Relaxed point defects in NaLiAl3SbTe4 (Pm)

Each is one defect in a periodic cell, named by the atoms that it adds and removes. Nearby atoms may have rearranged, and its site needn't be the most stable one. Unless it was free, the lattice is the bulk crystal's, which may come from another functional.

Te in place of one Li atom (Al24Li7Na8Sb8Te33, charge +1), relaxed in r2SCAN+rVV10:
80
Lattice="0.0167 8.5048 -7.148 0.0167 -8.5048 -7.148 -19.962 0 -0.058" pbc="T T T"
Te -16.919 -0.001 -14.259
Te -8.839 -0.75 -11.994
Al -17.021 0.017 -11.671
Al -5.296 2.269 -11.65
Al -5.208 -2.261 -11.62
Al -13.363 -2.024 -11.513
Al -13.313 2.234 -11.455
Na -0.866 -0.014 -11.391
Te -18.442 -2.108 -10.894
Te -18.462 2.148 -10.925
Te -6.356 -0.029 -10.686
Te -10.874 2.021 -10.666
Te -2.943 2.088 -10.656
Sb -14.577 -4.2 -10.596
Te -2.84 -2.203 -10.65
Sb -14.615 0.096 -10.573
Sb -14.63 4.335 -10.564
Te -10.93 -2.385 -10.544
Al -2.9 -6.376 -8.068
Li -6.712 -4.236 -8.067
Al -2.918 2.121 -8.05
Al -10.792 2.179 -8.097
Li -6.71 4.239 -8.08
Al -10.764 6.306 -8.122
Al -2.908 6.366 -8.079
Al -10.791 -6.223 -8.025
Al -2.886 -2.147 -8.048
Al -14.503 -4.195 -7.921
Al -10.743 -2.062 -7.922
Li -6.748 -0.006 -7.922
Al -14.508 0.071 -7.9
Na -18.991 2.126 -7.851
Al -14.511 4.311 -7.891
Na -18.998 -6.385 -7.78
Na -19.025 -2.125 -7.826
Na -19.001 6.4 -7.824
Te -1.481 -4.272 -7.251
Te -1.485 0.001 -7.299
Te -1.472 4.243 -7.328
Te -9.373 4.256 -7.257
Te -9.352 -4.19 -7.177
Te -9.399 0.076 -7.232
Te -5.328 -6.361 -7.101
Te -16.959 -4.235 -7.116
Te -5.308 -2.137 -7.095
Te -16.965 0 -7.102
Te -5.327 2.132 -7.081
Te -16.969 4.267 -7.092
Te -5.311 6.342 -7.079
Sb -13.21 -6.312 -6.989
Sb -13.219 -2.067 -7.011
Sb -13.196 2.192 -7.006
Sb -13.171 6.443 -7.029
Al -17.051 -4.218 -4.528
Al -5.392 -2.13 -4.472
Al -17.022 0.025 -4.515
Li -9.431 -0.025 -4.489
Al -5.362 2.104 -4.453
Li -9.326 4.225 -4.537
Al -17.031 4.266 -4.506
Li -9.481 -4.378 -4.435
Al -13.318 -2.078 -4.339
Al -13.269 2.182 -4.337
Na -0.846 4.179 -4.255
Na -0.909 -4.252 -4.168
Na -0.907 -0.02 -4.21
Te -18.475 -2.092 -3.755
Te -6.789 -4.243 -3.671
Te -6.765 -0.009 -3.703
Te -18.446 2.139 -3.714
Te -10.817 -2.177 -3.571
Te -6.716 4.232 -3.647
Te -3 -2.143 -3.527
Te -10.782 2.112 -3.487
Te -2.966 2.101 -3.516
Sb -14.59 0.065 -3.441
Li -6.553 -0.023 -0.995
Al -14.499 0.064 -0.774
Te -9.332 0.034 -0.439
Te -1.509 -0.009 -0.161

Te in place of one Li atom (Al24Li7Na8Sb8Te33, charge -1), loosely relaxed in r2SCAN+rVV10:
80
Lattice="0.0167 8.5048 -7.148 0.0167 -8.5048 -7.148 -19.962 0 -0.058" pbc="T T T"
Te -16.916 -0.055 -14.289
Li -9.787 0.129 -11.79
Al -17.001 0.004 -11.698
Al -5.474 2.211 -11.692
Al -13.24 -2.065 -11.533
Te -7.097 0.158 -11.5
Al -13.296 2.223 -11.528
Al -5.446 -2.219 -11.225
Na -0.964 -0.088 -11.155
Te -18.426 -2.115 -10.897
Te -18.443 2.136 -10.949
Te -10.773 -2.082 -10.676
Te -10.849 2.28 -10.665
Te -6.77 4.265 -10.684
Sb -14.565 -4.185 -10.63
Te -2.906 -2.361 -10.605
Sb -14.566 0.062 -10.638
Te -3.141 1.947 -10.607
Sb -14.613 4.342 -10.631
Te -6.323 -1.033 -9.036
Li -6.735 -4.076 -8.186
Al -10.736 -6.262 -8.123
Al -10.742 6.439 -8.133
Al -2.874 -6.449 -8.003
Al -14.472 -4.17 -7.953
Al -2.731 -2.234 -8.025
Al -10.681 -1.981 -8.045
Al -14.473 0.074 -7.957
Al -3.002 2.053 -8.002
Al -10.769 2.224 -8.037
Na -18.982 2.11 -7.869
Li -6.603 4.069 -7.896
Al -14.535 4.343 -7.95
Al -2.9 6.307 -7.852
Na -19.085 6.384 -7.878
Na -18.984 -6.458 -7.808
Na -18.974 -2.162 -7.794
Te -1.376 -0.025 -7.386
Te -1.323 -4.386 -7.25
Te -9.374 -4.161 -7.251
Te -1.448 4.123 -7.288
Te -9.383 4.35 -7.274
Te -5.327 -6.356 -7.17
Te -16.933 -4.29 -7.156
Te -9.397 0.165 -7.245
Sb -13.173 -6.293 -7.06
Sb -13.161 -2.046 -7.074
Te -16.933 -0.007 -7.143
Sb -13.227 2.229 -7.062
Te -16.995 4.28 -7.131
Sb -13.175 6.44 -7.07
Te -1.47 8.456 -7.115
Te -5.325 1.833 -6.96
Te -4.979 -2.479 -6.761
Te -5.252 6.21 -6.835
Al -17.045 -4.229 -4.57
Al -17.005 0.001 -4.552
Li -9.377 -4.182 -4.514
Li -9.353 0.065 -4.521
Al -17.019 4.269 -4.536
Li -9.422 4.302 -4.549
Al -13.279 -2.061 -4.402
Al -5.346 2.007 -4.387
Al -13.292 2.189 -4.391
Na -0.949 -0.092 -4.314
Al -5.338 -2.146 -4.194
Na -0.864 4.103 -4.228
Na -1.076 -4.436 -4.136
Te -18.486 -2.109 -3.818
Te -18.422 2.118 -3.754
Te -6.832 4.025 -3.707
Te -10.802 -2.055 -3.594
Te -10.812 2.187 -3.586
Te -6.742 -0.07 -3.498
Sb -14.583 0.055 -3.472
Te -2.936 2.001 -3.446
Te -2.929 -2.19 -3.299
Al -14.487 0.074 -0.793
Li -6.644 -0.162 -0.708
Te -9.458 0.085 -0.196

Te in place of one Li atom (Al24Li7Na8Sb8Te33, charge -3), loosely relaxed in r2SCAN+rVV10:
80
Lattice="0.0167 8.5048 -7.148 0.0167 -8.5048 -7.148 -19.962 0 -0.058" pbc="T T T"
Al -17.002 0.01 -11.803
Al -5.702 -2.073 -11.597
Al -13.235 2.114 -11.618
Al -13.23 -2.131 -11.526
Na -1.109 -0.054 -11.321
Al -5.35 2.145 -11.322
Te -18.485 -2.119 -11.088
Te -18.437 2.116 -10.997
Te -10.783 1.814 -10.925
Sb -14.617 -4.246 -10.699
Te -10.8 -2.094 -10.694
Sb -14.612 0 -10.702
Sb -14.535 4.25 -10.689
Te -6.703 4.317 -10.61
Te -3.174 -2.112 -10.542
Te -2.904 2.238 -10.477
Te -6.695 -4.374 -10.381
Te -6.719 0.179 -10.437
Al -10.891 -6.232 -8.278
Al -10.904 1.941 -8.34
Al -10.773 -2.141 -8.119
Al -10.641 6.4 -8.072
Al -2.466 6.407 -8.106
Al -14.615 -4.217 -8.011
Na -19.145 -2.096 -8.023
Al -3.008 -2.101 -7.981
Al -14.608 -0.032 -8.018
Al -14.44 4.277 -8.008
Al -2.909 -6.401 -7.9
Na -18.971 -6.296 -7.918
Na -18.99 2.069 -7.936
Al -2.909 2.195 -7.886
Li -6.715 0.121 -7.762
Li -6.719 4.556 -7.755
Li -6.723 -4.351 -7.69
Na -18.907 6.39 -7.669
Te -9.603 3.987 -7.481
Te -9.623 -8.259 -7.37
Te -1.486 -4.216 -7.258
Te -1.191 4.172 -7.262
Te -16.912 -8.44 -7.239
Sb -13.298 -6.301 -7.15
Te -9.512 -4.242 -7.189
Te -9.507 -0.022 -7.207
Te -1.495 0.008 -7.234
Sb -13.292 2.063 -7.169
Te -16.92 4.201 -7.238
Te -17.061 -4.141 -7.143
Sb -13.249 -2.126 -7.128
Te -17.052 -0.068 -7.142
Sb -13.136 6.374 -7.072
Te -4.705 6.401 -7.037
Te -5.355 -2.103 -6.875
Te -5.271 -6.498 -6.821
Te -5.294 2.276 -6.833
Te -7.823 6.359 -5.969
Al -17.028 4.252 -4.656
Li -9.208 4.409 -4.69
Al -17.007 -4.235 -4.545
Al -13.254 -2.124 -4.456
Al -17.006 -0.01 -4.545
Al -13.291 2.15 -4.499
Li -9.442 -4.397 -4.381
Li -9.415 0.043 -4.432
Na -0.838 -4.259 -4.23
Al -5.331 -2.102 -4.241
Na -0.849 0.043 -4.199
Al -5.398 2.133 -4.193
Na -1.12 4.321 -4.139
Te -18.449 2.145 -3.836
Te -18.409 -2.12 -3.673
Te -10.824 2.294 -3.74
Te -10.797 -2.152 -3.584
Te -2.817 -2.111 -3.545
Sb -14.552 0.007 -3.535
Te -6.74 -0.025 -3.441
Te -2.955 2.048 -3.344
Al -14.445 -0.015 -0.848
Li -6.792 -0.274 -0.57
Te -1.196 0.131 -0.14

Te in place of one Li atom (Al24Li7Na8Sb8Te33, charge +2, atomic moments summing to 0.6 μB), loosely relaxed in r2SCAN+rVV10:
80
Lattice="0.0167 8.5048 -7.148 0.0167 -8.5048 -7.148 -19.962 0 -0.058" pbc="T T T"
Te -16.92 -0.003 -14.261
Te -9.068 -0.479 -11.822
Al -17.024 0.021 -11.68
Al -5.266 2.311 -11.667
Al -5.227 -2.242 -11.63
Al -13.421 -2.083 -11.517
Al -13.309 2.151 -11.515
Na -0.85 -0.014 -11.392
Te -18.424 -2.11 -10.896
Te -18.444 2.137 -10.909
Te -6.399 0.033 -10.703
Te -2.931 2.09 -10.652
Te -10.777 2.181 -10.673
Sb -14.607 -4.251 -10.588
Te -2.879 -2.171 -10.635
Sb -14.61 0.058 -10.564
Sb -14.585 4.279 -10.58
Te -10.981 -2.413 -10.539
Al -2.891 -6.369 -8.071
Al -10.795 -6.227 -8.073
Li -6.677 -4.227 -8.086
Li -6.68 4.246 -8.066
Al -10.782 6.294 -8.089
Al -2.893 6.378 -8.086
Al -2.885 -2.141 -8.026
Al -10.755 2.141 -8.01
Al -2.904 2.126 -8.041
Al -14.526 -4.21 -7.911
Al -10.767 -2.105 -7.913
Al -14.524 0.045 -7.887
Li -6.694 0.002 -7.936
Al -14.52 4.292 -7.906
Na -19.013 -6.383 -7.777
Na -19.02 -2.145 -7.831
Na -19.019 2.113 -7.849
Na -19.004 6.406 -7.796
Te -9.363 0.021 -7.288
Te -1.477 0.001 -7.297
Te -1.468 4.254 -7.328
Te -1.479 -4.265 -7.246
Te -9.336 -4.215 -7.233
Te -9.354 4.256 -7.24
Te -5.325 -6.355 -7.106
Te -16.969 -4.256 -7.112
Te -5.31 -2.131 -7.083
Te -16.979 0.004 -7.111
Te -5.317 2.14 -7.076
Te -16.973 4.26 -7.114
Te -5.305 6.36 -7.079
Sb -13.202 -6.337 -7.03
Sb -13.229 -2.089 -7
Sb -13.201 2.172 -7.024
Sb -13.192 6.42 -7.024
Li -9.32 -4.266 -4.524
Al -17.04 -4.24 -4.53
Al -5.367 -2.089 -4.464
Li -9.399 -0.075 -4.531
Al -17.047 0.016 -4.529
Al -5.367 2.131 -4.454
Al -17.053 4.249 -4.525
Li -9.361 4.161 -4.513
Al -13.33 -2.093 -4.334
Al -13.29 2.148 -4.35
Na -0.855 4.214 -4.256
Na -0.891 -0.003 -4.208
Na -0.886 -4.247 -4.148
Te -18.443 -2.115 -3.726
Te -6.772 0.016 -3.691
Te -18.458 2.132 -3.721
Te -6.745 4.266 -3.661
Te -6.739 -4.211 -3.646
Te -10.819 -2.214 -3.543
Te -2.975 -2.123 -3.532
Te -10.791 2.046 -3.523
Te -2.971 2.121 -3.52
Sb -14.614 0.039 -3.449
Li -6.556 -0.012 -0.984
Al -14.512 0.038 -0.785
Te -9.349 0.048 -0.395
Te -1.505 -0.001 -0.161

Te in place of one Li atom (Al24Li7Na8Sb8Te33, charge -2, atomic moments summing to 0.6 μB), relaxed in r2SCAN+rVV10:
80
Lattice="0.0167 8.5048 -7.148 0.0167 -8.5048 -7.148 -19.962 0 -0.058" pbc="T T T"
Al -17.006 0.016 -11.79
Al -5.631 -2.084 -11.568
Al -13.209 2.115 -11.579
Al -13.267 -2.13 -11.511
Al -5.343 2.156 -11.387
Na -1.061 -0.047 -11.323
Te -18.475 -2.12 -11.073
Te -18.449 2.117 -10.99
Te -10.739 1.85 -10.873
Sb -14.617 -4.259 -10.683
Sb -14.61 0.013 -10.687
Sb -14.54 4.24 -10.674
Te -6.715 4.302 -10.652
Te -10.851 -2.064 -10.645
Te -3.13 -2.119 -10.552
Te -6.68 -4.394 -10.491
Te -6.71 0.169 -10.484
Te -2.909 2.217 -10.52
Al -10.812 1.984 -8.284
Al -10.883 -6.208 -8.232
Al -10.78 -2.118 -8.075
Al -10.706 6.418 -8.107
Al -2.547 6.359 -8.092
Al -14.594 -4.223 -7.997
Na -19.116 -2.105 -8.007
Al -2.984 -2.118 -7.986
Al -14.571 -0.009 -8.007
Al -14.446 4.275 -7.998
Al -2.918 -6.409 -7.929
Na -18.993 -6.32 -7.906
Na -18.989 2.068 -7.921
Al -2.904 2.159 -7.928
Li -6.721 -4.329 -7.78
Li -6.723 0.099 -7.779
Li -6.72 4.538 -7.835
Na -18.919 6.378 -7.698
Te -9.542 4.098 -7.399
Te -1.494 -4.24 -7.252
Te -1.241 4.167 -7.263
Te -16.926 -8.45 -7.227
Te -9.473 -4.225 -7.201
Te -9.467 -0.012 -7.172
Te -1.495 -0.007 -7.228
Sb -13.228 2.092 -7.159
Te -16.921 4.198 -7.224
Sb -13.278 -6.311 -7.114
Te -17.045 -4.164 -7.147
Sb -13.25 -2.121 -7.104
Te -17.018 -0.056 -7.142
Sb -13.16 6.384 -7.057
Te -4.821 6.399 -7.025
Te -5.301 -6.477 -6.882
Te -5.353 -2.114 -6.924
Te -5.298 2.252 -6.899
Te -7.92 6.507 -5.792
Al -17.007 -4.247 -4.552
Al -17.032 4.243 -4.64
Li -9.308 4.415 -4.561
Al -17.006 -0.005 -4.547
Al -13.283 2.149 -4.486
Li -9.43 -4.381 -4.42
Al -13.282 -2.127 -4.437
Li -9.409 0.028 -4.402
Al -5.342 -2.119 -4.293
Al -5.363 2.095 -4.261
Na -0.841 -4.247 -4.22
Na -0.849 0.017 -4.179
Na -1.07 4.315 -4.144
Te -18.46 2.136 -3.832
Te -18.403 -2.124 -3.69
Te -10.817 2.265 -3.693
Te -10.811 -2.171 -3.596
Te -2.857 -2.125 -3.529
Sb -14.556 0.015 -3.523
Te -6.727 -0.036 -3.488
Te -2.941 2.059 -3.375
Al -14.462 -0.003 -0.839
Li -6.77 -0.237 -0.646
Te -9.594 0.222 -0.281
Te -1.274 0.075 -0.138

Te in place of one Al atom (Al23Li8Na8Sb8Te33, charge +3), relaxed in r2SCAN+rVV10:
80
Lattice="0.0167 8.5048 -7.148 0.0167 -8.5048 -7.148 -19.962 0 -0.058" pbc="T T T"
Te -16.754 0.005 -14.28
Te -1.469 0.002 -14.124
Al -13.137 -2.239 -11.569
Al -5.406 -2.161 -11.581
Li -9.331 0.001 -11.609
Al -13.137 2.241 -11.568
Al -5.407 2.164 -11.583
Te -16.906 0.002 -11.52
Te -18.78 -2.447 -11.126
Te -18.787 2.449 -11.135
Na -1.113 -0.009 -10.945
Te -2.983 -2.516 -10.729
Te -10.696 -2.145 -10.676
Te -6.655 0.002 -10.731
Te -10.695 2.148 -10.677
Te -2.982 2.492 -10.735
Sb -14.581 -4.237 -10.615
Sb -14.21 0.001 -10.577
Sb -14.582 4.238 -10.615
Al -10.642 -6.362 -8.064
Na -18.876 -2.197 -8.079
Al -2.939 -2.19 -8.144
Al -10.701 -2.131 -8.063
Al -10.702 2.134 -8.065
Na -18.874 2.202 -8.087
Al -2.939 2.191 -8.149
Al -10.643 6.364 -8.065
Li -6.738 -4.219 -8.033
Li -6.735 0.003 -8.018
Li -6.738 4.223 -8.032
Al -14.452 -4.225 -7.95
Al -14.447 0.001 -7.876
Al -14.454 4.228 -7.95
Al -2.956 -6.469 -7.754
Al -2.958 6.478 -7.759
Na -18.998 -6.392 -7.608
Te -1.477 0.001 -7.572
Na -18.992 6.398 -7.61
Te -1.492 -4.299 -7.386
Te -1.492 4.306 -7.405
Te -9.364 0.002 -7.264
Te -9.338 -4.23 -7.213
Te -16.959 0.002 -7.174
Te -9.339 4.232 -7.214
Te -5.418 -6.381 -7.058
Sb -13.094 -6.322 -7.071
Te -16.911 -4.272 -7.131
Te -5.303 -2.114 -7.086
Te -5.302 2.119 -7.086
Te -16.913 4.275 -7.129
Sb -13.095 6.324 -7.072
Te -5.418 6.385 -7.056
Sb -13.145 -2.131 -7.024
Sb -13.146 2.134 -7.025
Na -0.453 0.002 -4.683
Al -16.939 0.001 -4.552
Li -9.621 0.001 -4.593
Al -17.028 -4.171 -4.548
Li -9.373 -4.221 -4.5
Al -5.576 -2.026 -4.501
Al -5.576 2.036 -4.5
Al -17.027 4.17 -4.545
Li -9.379 4.224 -4.502
Na -0.961 -3.803 -4.306
Al -13.243 -2.156 -4.348
Al -13.242 2.158 -4.348
Na -0.94 3.806 -4.329
Te -6.998 0.005 -3.688
Te -6.735 -4.187 -3.607
Te -18.349 -2.047 -3.624
Te -18.347 2.047 -3.621
Te -6.741 4.194 -3.608
Te -10.771 -2.153 -3.521
Sb -14.529 0.001 -3.472
Te -10.77 2.154 -3.521
Te -3.134 -1.423 -3.34
Te -3.133 1.442 -3.336
Li -6.8 0.001 -0.939
Al -14.284 0.001 -0.799
Te -9.376 0.001 -0.046

Te in place of one Al atom (Al23Li8Na8Sb8Te33, charge +2, atomic moments summing to 0.6 μB), relaxed in r2SCAN+rVV10:
80
Lattice="0.0167 8.5048 -7.148 0.0167 -8.5048 -7.148 -19.962 0 -0.058" pbc="T T T"
Al -17.119 0.017 -11.783
Li -9.238 -0.125 -11.697
Al -13.195 -2.172 -11.559
Al -5.368 -2.151 -11.568
Al -5.373 2.126 -11.568
Te -13.197 2.131 -11.522
Na -0.972 -0.022 -11.329
Te -18.419 -2.131 -10.924
Te -18.454 2.125 -10.907
Sb -14.566 -4.269 -10.657
Te -10.767 -2.076 -10.665
Te -6.698 -0.014 -10.746
Te -2.974 -2.174 -10.623
Sb -14.695 -0.159 -10.612
Te -10.185 2.121 -10.586
Te -2.976 2.127 -10.633
Sb -14.703 4.418 -10.614
Al -10.647 -6.38 -8.058
Al -10.679 -2.111 -8.054
Al -10.681 6.361 -8.056
Al -2.938 -6.377 -8.016
Li -6.665 -4.253 -8.041
Al -14.558 -4.162 -7.97
Al -2.935 -2.138 -8.026
Li -6.676 -0.006 -8.02
Al -10.516 2.124 -7.999
Al -2.94 2.125 -8.041
Li -6.676 4.258 -8.02
Al -2.934 6.391 -8.022
Na -19.134 -6.38 -7.92
Al -14.464 0.026 -7.899
Al -14.465 4.228 -7.902
Na -19.082 -2.104 -7.836
Na -19.049 2.126 -7.789
Na -19.081 6.358 -7.837
Sb -13.232 -6.378 -7.279
Te -1.488 -4.254 -7.258
Te -1.491 -0.002 -7.301
Te -1.49 4.253 -7.304
Te -17.009 -8.48 -7.209
Te -17.011 -4.278 -7.213
Te -9.357 -4.249 -7.245
Te -16.936 -0.005 -7.178
Te -16.934 4.258 -7.173
Sb -13.15 -2.122 -7.074
Te -9.319 -0.052 -7.125
Sb -13.061 2.128 -7.133
Te -9.32 4.302 -7.128
Sb -13.15 6.374 -7.074
Te -5.34 -6.382 -7.037
Te -5.331 -2.129 -7.037
Te -5.332 2.125 -7.039
Te -5.332 6.381 -7.038
Al -17.14 -4.271 -4.639
Al -17.026 0.003 -4.587
Al -17.025 4.253 -4.583
Li -9.26 -4.136 -4.548
Al -13.215 -2.078 -4.411
Al -5.385 -2.106 -4.419
Li -9.381 -0.033 -4.396
Al -13.227 2.127 -4.426
Al -5.396 2.128 -4.418
Li -9.38 4.279 -4.399
Na -0.989 -4.229 -4.179
Na -0.935 0.024 -4.237
Na -0.935 4.228 -4.239
Te -18.432 -2.12 -3.777
Te -18.442 2.128 -3.823
Te -6.722 -4.241 -3.597
Te -6.758 0.006 -3.621
Te -6.76 4.248 -3.613
Te -10.787 -2.183 -3.518
Te -2.991 -2.078 -3.469
Sb -14.586 0.019 -3.51
Te -10.789 2.124 -3.524
Te -2.995 2.127 -3.467
Li -6.682 -0.002 -0.899
Al -14.574 -0.09 -0.822
Te -9.374 -0.007 -0.099
Te -1.509 0.004 -0.111

Sb in place of one Na atom (Al24Li8Na7Sb9Te32, charge +2), relaxed in r2SCAN+rVV10:
80
Lattice="0.0167 8.5048 -7.148 0.0167 -8.5048 -7.148 -19.962 0 -0.058" pbc="T T T"
Te -16.993 0.056 -14.18
Al -5.407 -2.133 -11.574
Al -16.953 -0.058 -11.578
Li -9.38 -0.009 -11.638
Al -13.198 2.12 -11.553
Al -5.42 2.122 -11.591
Al -13.215 -2.159 -11.501
Na -0.98 -0.014 -11.318
Te -18.458 -2.151 -10.913
Te -6.765 -0.008 -10.789
Te -10.759 -2.144 -10.676
Te -10.757 2.124 -10.675
Te -2.999 2.118 -10.683
Sb -14.571 -4.253 -10.576
Te -3.002 -2.126 -10.631
Sb -14.5 -0.004 -10.632
Te -18.35 2.123 -10.632
Sb -14.495 4.248 -10.638
Na -19.099 -6.387 -8.113
Al -10.696 -6.383 -8.072
Li -6.703 -4.219 -8.061
Al -10.718 -2.139 -8.064
Li -6.691 0.016 -8.053
Al -10.694 2.122 -8.061
Al -2.885 2.116 -8.098
Li -6.691 4.232 -8.05
Al -10.714 6.386 -8.064
Al -2.982 -6.385 -8.031
Al -2.918 -2.16 -8.044
Al -14.345 0.015 -7.987
Al -14.346 4.23 -7.991
Al -2.918 6.401 -8.047
Al -14.536 -4.271 -7.881
Na -19.143 -2.269 -7.864
Na -19.142 6.508 -7.845
Sb -18.574 2.118 -7.626
Te -1.389 -0.007 -7.389
Te -1.388 4.245 -7.398
Te -1.493 -4.293 -7.259
Te -9.388 -4.253 -7.224
Te -16.891 -0.212 -7.194
Te -9.385 -0.013 -7.229
Te -9.388 4.257 -7.23
Te -16.895 4.445 -7.196
Sb -13.167 -6.381 -7.067
Te -5.381 -6.381 -7.07
Te -5.303 -2.104 -7.051
Te -5.261 2.123 -7.067
Te -17.015 -4.318 -7.026
Sb -13.191 -2.151 -7.03
Sb -13.149 2.124 -6.989
Sb -13.186 6.391 -7.03
Te -5.301 6.351 -7.049
Li -9.397 -4.248 -4.492
Al -16.98 -0.066 -4.519
Li -9.388 0.005 -4.499
Li -9.388 4.242 -4.501
Al -16.982 4.306 -4.521
Al -16.971 -4.198 -4.425
Al -13.232 -2.098 -4.354
Al -5.424 -2.131 -4.427
Al -5.398 2.122 -4.443
Na -1.076 -0.034 -4.311
Al -13.26 2.123 -4.308
Na -1.073 4.274 -4.315
Na -0.994 -4.256 -4.163
Te -18.486 2.12 -4.138
Te -18.479 -2.108 -3.756
Te -6.771 0.005 -3.652
Te -6.774 4.238 -3.65
Te -6.785 -4.255 -3.638
Te -10.776 -2.114 -3.529
Te -3.018 -2.143 -3.486
Te -10.786 2.124 -3.534
Te -3 2.122 -3.475
Sb -14.587 -0.005 -3.425
Li -6.717 -0.038 -0.914
Al -14.546 0.01 -0.731
Te -9.398 -0.005 -0.074
Te -1.509 0.028 -0.116

Sb in place of one Na atom (Al24Li8Na7Sb9Te32, charge -2), relaxed in r2SCAN+rVV10:
80
Lattice="0.0167 8.5048 -7.148 0.0167 -8.5048 -7.148 -19.962 0 -0.058" pbc="T T T"
Te -16.882 -0.054 -14.269
Al -16.973 -0.012 -11.665
Li -9.355 0.002 -11.661
Al -5.464 2.217 -11.638
Al -13.22 -2.109 -11.524
Al -5.36 -2.047 -11.521
Al -13.241 2.121 -11.511
Na -0.947 0.001 -11.324
Te -18.363 2.184 -11.045
Te -18.368 -2.163 -10.911
Te -6.773 0.061 -10.757
Te -3.068 2.152 -10.801
Sb -14.532 -4.245 -10.662
Te -10.727 -2.127 -10.707
Te -10.747 2.122 -10.709
Sb -14.533 -0.004 -10.584
Sb -14.498 4.271 -10.603
Te -2.978 -2.109 -10.501
Sb -0.081 1.01 -8.439
Li -6.757 -4.321 -8.192
Al -2.45 2.137 -8.232
Al -10.735 -6.383 -8.079
Al -10.654 -2.128 -8.089
Al -10.686 2.128 -8.086
Al -10.701 6.358 -8.075
Al -2.954 -6.353 -8.006
Al -14.461 -4.235 -7.982
Li -6.56 0.12 -8.012
Li -6.572 4.218 -8.014
Al -3.016 6.457 -7.986
Al -3.01 -2.211 -7.886
Al -14.423 -0.032 -7.884
Al -14.519 4.248 -7.911
Na -19.141 -1.966 -7.755
Na -18.896 6.247 -7.763
Na -18.935 -6.331 -7.618
Te -9.346 -4.282 -7.261
Te -9.312 0.011 -7.275
Te -9.319 4.245 -7.265
Te -1.475 4.499 -7.335
Te -1.522 -4.305 -7.192
Te -16.909 -4.11 -7.167
Te -5.001 2.171 -7.175
Te -16.975 4.006 -7.186
Sb -13.183 -6.373 -7.054
Te -5.411 -6.379 -7.121
Sb -13.088 -2.157 -7.06
Te -5.503 -2.21 -7.088
Te -16.866 0.047 -7.137
Sb -13.123 2.138 -7.068
Sb -13.156 6.366 -7.058
Te -5.416 6.473 -7.001
Te -1.821 -0.323 -6.554
Al -16.928 -4.206 -4.572
Al -16.992 0.038 -4.569
Al -5.286 2.167 -4.58
Al -16.992 4.23 -4.608
Li -9.435 -4.241 -4.533
Al -5.493 -2.101 -4.467
Li -9.392 0.033 -4.547
Li -9.372 4.253 -4.533
Al -13.22 -2.12 -4.382
Al -13.237 2.131 -4.395
Na -0.895 4.257 -4.314
Na -0.964 -4.199 -4.009
Te -6.732 4.256 -3.752
Te -18.356 -2.111 -3.729
Te -6.768 0.104 -3.746
Te -6.863 -4.198 -3.615
Na -0.854 -0.023 -3.587
Te -18.355 2.138 -3.623
Te -10.739 -2.095 -3.545
Sb -14.546 0.002 -3.495
Te -10.76 2.139 -3.548
Te -2.966 2.179 -3.456
Te -3.135 -2.112 -3.439
Li -6.762 0.024 -1.013
Al -14.468 -0.01 -0.817
Te -1.495 0.048 -0.193
Te -9.392 -0.001 -0.103

Sb in place of one Na atom (Al24Li8Na7Sb9Te32, charge -4), relaxed in r2SCAN+rVV10:
80
Lattice="0.0167 8.5048 -7.148 0.0167 -8.5048 -7.148 -19.962 0 -0.058" pbc="T T T"
Te -1.511 0.042 -14.243
Al -13.179 -2.081 -11.67
Al -16.912 -0.055 -11.713
Li -9.324 0.062 -11.661
Al -5.398 -2.097 -11.587
Al -5.254 2.143 -11.48
Al -13.296 2.222 -11.526
Te -18.315 2.136 -11.149
Te -18.352 -2.16 -10.893
Na -0.817 -0.012 -10.87
Te -2.982 -2.271 -10.7
Te -10.7 -2.104 -10.74
Te -6.695 0.044 -10.701
Te -10.773 2.166 -10.739
Sb -14.473 0.002 -10.636
Te -2.87 2.135 -10.512
Sb -14.57 4.298 -10.476
Al -14.497 -4.19 -8.151
Al -10.787 -6.332 -8.084
Li -6.819 -4.485 -8.102
Al -3.184 -2.469 -8.11
Al -10.653 -2.105 -8.116
Al -10.743 2.197 -8.108
Al -10.575 6.494 -8.089
Al -2.832 -6.408 -7.986
Li -6.618 4.218 -8.011
Al -3.139 6.607 -7.974
Al -14.272 0.033 -7.924
Li -6.55 0.124 -7.948
Al -2.4 2.144 -7.863
Na -19.095 6.271 -7.894
Na -19.191 -1.796 -7.689
Al -14.987 4.4 -7.633
Na -18.818 -6.529 -7.373
Sb -19.862 1.443 -7.394
Te -9.255 -8.328 -7.261
Te -9.381 -4.257 -7.257
Te -1.415 -4.322 -7.345
Te -16.932 -4.129 -7.263
Te -9.326 0.051 -7.315
Te -17.678 3.646 -7.263
Te -9.294 4.278 -7.297
Te -1.692 4.671 -7.251
Sb -13.016 6.318 -7.172
Te -16.806 8.173 -7.156
Sb -13.255 -6.308 -7.104
Te -5.652 -2.3 -7.13
Sb -13.084 -2.178 -7.097
Te -16.708 -0.087 -7.148
Te -5.064 2.235 -7.072
Sb -13.188 2.313 -7.144
Te -5.586 6.52 -7.054
Te -5.241 -6.365 -6.975
Te -2.233 -0.518 -6.852
Al -17.107 4.143 -4.755
Al -16.887 -4.229 -4.669
Al -16.93 0.013 -4.58
Li -9.418 0.053 -4.589
Li -9.381 4.255 -4.566
Li -9.333 -4.249 -4.509
Al -5.395 -2.115 -4.506
Al -13.251 2.144 -4.489
Al -5.317 2.147 -4.5
Al -13.212 -2.192 -4.377
Na -0.662 0.197 -4.362
Na -0.745 4.017 -4.439
Na -0.987 -4.145 -4.154
Te -18.383 -2.132 -3.847
Te -6.774 0.044 -3.742
Te -6.759 4.236 -3.669
Sb -14.61 4.298 -3.704
Te -6.714 -4.247 -3.604
Te -10.692 -2.1 -3.583
Te -10.786 2.163 -3.562
Sb -14.48 -0.01 -3.528
Te -3.053 -1.968 -3.432
Te -18.198 2.068 -3.413
Te -2.96 2.096 -3.436
Li -6.704 0.199 -1.015
Al -14.359 -0.056 -0.843
